Relaxed surfaces of CdMgCo8B8 (Pmmn)

Miller indices refer to the conventional cell with roughly a = 3.0 Å, b = 2.9 Å, c = 37.8 Å. A slab's termination, or an adsorbate's site, needn't be the most stable one. Unless it was free, the lattice is the bulk crystal's, which may come from another functional.

A (001) slab (32 B, 4 Cd, 32 Co and 4 Mg atoms), relaxed in RPBE:
72
Lattice="3.0407 0 0 0 5.7817 0 0 0 50.4827" pbc="T T F"
Cd 0.76 0.723 7.098
Cd 0.76 3.614 7.098
Mg 2.281 2.168 9.616
Mg 2.281 5.059 9.616
Co 0.76 0.723 11.532
Co 0.76 3.614 11.532
B 2.281 2.168 12.073
B 2.281 5.059 12.073
B 0.76 2.168 13.083
B 0.76 5.059 13.083
Co 2.281 0.723 13.578
Co 2.281 3.614 13.578
Co 0.76 2.168 15.186
Co 0.76 5.059 15.186
B 2.281 0.723 15.665
B 2.281 3.614 15.665
B 0.76 0.723 16.711
B 0.76 3.614 16.711
Co 2.281 2.168 17.196
Co 2.281 5.059 17.196
Co 0.76 0.723 18.805
Co 0.76 3.614 18.805
B 2.281 2.168 19.287
B 2.281 5.059 19.287
B 0.76 2.168 20.333
B 0.76 5.059 20.333
Co 2.281 0.723 20.816
Co 2.281 3.614 20.816
Co 0.76 2.168 22.426
Co 0.76 5.059 22.426
B 2.281 0.723 22.907
B 2.281 3.614 22.907
B 0.76 0.723 23.954
B 0.76 3.614 23.954
Co 2.281 2.168 24.436
Co 2.281 5.059 24.436
Co 0.76 0.723 26.046
Co 0.76 3.614 26.046
B 2.281 2.168 26.528
B 2.281 5.059 26.528
B 0.76 2.168 27.575
B 0.76 5.059 27.575
Co 2.281 0.723 28.057
Co 2.281 3.614 28.057
Co 0.76 2.168 29.667
Co 0.76 5.059 29.667
B 2.281 0.723 30.149
B 2.281 3.614 30.149
B 0.76 0.723 31.196
B 0.76 3.614 31.196
Co 2.281 2.168 31.678
Co 2.281 5.059 31.678
Co 0.76 0.723 33.287
Co 0.76 3.614 33.287
B 2.281 2.168 33.771
B 2.281 5.059 33.771
B 0.76 2.168 34.818
B 0.76 5.059 34.818
Co 2.281 0.723 35.296
Co 2.281 3.614 35.296
Co 0.76 2.168 36.905
Co 0.76 5.059 36.905
B 2.281 0.723 37.4
B 2.281 3.614 37.4
B 0.76 0.723 38.41
B 0.76 3.614 38.41
Co 2.281 2.168 38.951
Co 2.281 5.059 38.951
Mg 0.76 0.723 40.867
Mg 0.76 3.614 40.867
Cd 2.281 2.168 43.385
Cd 2.281 5.059 43.385

A (001) slab (64 B, 8 Cd, 64 Co and 8 Mg atoms), relaxed in RPBE with the first 72 atoms held:
144
Lattice="-6.0814 0 0 -3.0407 -5.7817 0 0 0 50.4827" pbc="T T F"
Cd -8.362 -5.059 5.848
Cd -5.321 -5.059 5.848
Cd -5.321 -2.168 5.848
Cd -2.281 -2.168 5.848
Mg -6.842 -3.614 8.366
Mg -3.801 -3.614 8.366
Mg -3.801 -0.723 8.366
Mg -0.76 -0.723 8.366
Co -8.362 -5.059 10.282
Co -5.321 -5.059 10.282
Co -5.321 -2.168 10.282
Co -2.281 -2.168 10.282
B -6.842 -3.614 10.823
B -3.801 -3.614 10.823
B -3.801 -0.723 10.823
B -0.76 -0.723 10.823
B -5.321 -3.614 11.833
B -2.281 -3.614 11.833
B -5.321 -0.723 11.833
B -2.281 -0.723 11.833
Co -6.842 -5.059 12.328
Co -3.801 -5.059 12.328
Co -6.842 -2.168 12.328
Co -3.801 -2.168 12.328
Co -5.321 -3.614 13.936
Co -2.281 -3.614 13.936
Co -5.321 -0.723 13.936
Co -2.281 -0.723 13.936
B -6.842 -5.059 14.415
B -3.801 -5.059 14.415
B -6.842 -2.168 14.415
B -3.801 -2.168 14.415
B -8.362 -5.059 15.461
B -5.321 -5.059 15.461
B -5.321 -2.168 15.461
B -2.281 -2.168 15.461
Co -6.842 -3.614 15.946
Co -3.801 -3.614 15.946
Co -3.801 -0.723 15.946
Co -0.76 -0.723 15.946
Co -8.362 -5.059 17.555
Co -5.321 -5.059 17.555
Co -5.321 -2.168 17.555
Co -2.281 -2.168 17.555
B -6.842 -3.614 18.037
B -3.801 -3.614 18.037
B -3.801 -0.723 18.037
B -0.76 -0.723 18.037
B -5.321 -3.614 19.083
B -2.281 -3.614 19.083
B -5.321 -0.723 19.083
B -2.281 -0.723 19.083
Co -6.842 -5.059 19.566
Co -3.801 -5.059 19.566
Co -6.842 -2.168 19.566
Co -3.801 -2.168 19.566
Co -5.321 -3.614 21.176
Co -2.281 -3.614 21.176
Co -5.321 -0.723 21.176
Co -2.281 -0.723 21.176
B -6.842 -5.059 21.657
B -3.801 -5.059 21.657
B -6.842 -2.168 21.657
B -3.801 -2.168 21.657
B -8.362 -5.059 22.704
B -5.321 -5.059 22.704
B -5.321 -2.168 22.704
B -2.281 -2.168 22.704
Co -6.842 -3.614 23.186
Co -3.801 -3.614 23.186
Co -3.801 -0.723 23.186
Co -0.76 -0.723 23.186
Co -8.362 -5.058 24.795
Co -5.322 -5.058 24.795
Co -5.322 -2.167 24.795
Co -2.281 -2.167 24.795
B -6.842 -3.613 25.277
B -3.801 -3.613 25.277
B -3.801 -0.722 25.277
B -0.761 -0.722 25.277
B -5.322 -3.613 26.323
B -2.281 -3.613 26.323
B -5.322 -0.722 26.323
B -2.281 -0.722 26.323
Co -6.842 -5.058 26.805
Co -3.802 -5.058 26.805
Co -6.842 -2.167 26.805
Co -3.802 -2.167 26.805
Co -5.322 -3.612 28.413
Co -2.282 -3.612 28.413
Co -5.322 -0.721 28.413
Co -2.282 -0.721 28.413
B -6.843 -5.057 28.895
B -3.802 -5.057 28.895
B -6.843 -2.166 28.895
B -3.802 -2.166 28.895
B -8.363 -5.057 29.942
B -5.322 -5.057 29.942
B -5.322 -2.166 29.942
B -2.282 -2.166 29.942
Co -6.843 -3.612 30.423
Co -3.802 -3.612 30.423
Co -3.802 -0.721 30.423
Co -0.762 -0.721 30.423
Co -8.364 -5.056 32.031
Co -5.323 -5.056 32.031
Co -5.323 -2.166 32.031
Co -2.282 -2.166 32.031
B -6.843 -3.611 32.516
B -3.802 -3.611 32.516
B -3.803 -0.72 32.516
B -0.762 -0.72 32.516
B -5.323 -3.611 33.563
B -2.282 -3.611 33.563
B -5.323 -0.72 33.562
B -2.282 -0.72 33.562
Co -6.844 -5.057 34.039
Co -3.802 -5.057 34.039
Co -6.843 -2.166 34.04
Co -3.803 -2.165 34.04
Co -5.323 -3.612 35.647
Co -2.282 -3.611 35.647
Co -5.323 -0.72 35.649
Co -2.282 -0.719 35.647
B -6.844 -5.055 36.144
B -3.803 -5.055 36.144
B -6.843 -2.168 36.143
B -3.803 -2.168 36.143
B -8.364 -5.059 37.153
B -5.323 -5.059 37.154
B -5.323 -2.163 37.153
B -2.282 -2.164 37.152
Co -6.842 -3.611 37.696
Co -3.804 -3.611 37.696
Co -3.8 -0.721 37.691
Co -0.765 -0.721 37.691
Mg -8.365 -5.056 39.604
Mg -5.324 -5.054 39.607
Mg -5.321 -2.17 39.605
Mg -2.281 -2.169 39.603
Cd -3.809 -0.723 42.065
Cd -0.768 -0.723 42.069
Cd -5.342 -3.613 42.497
Cd -2.302 -3.615 42.499
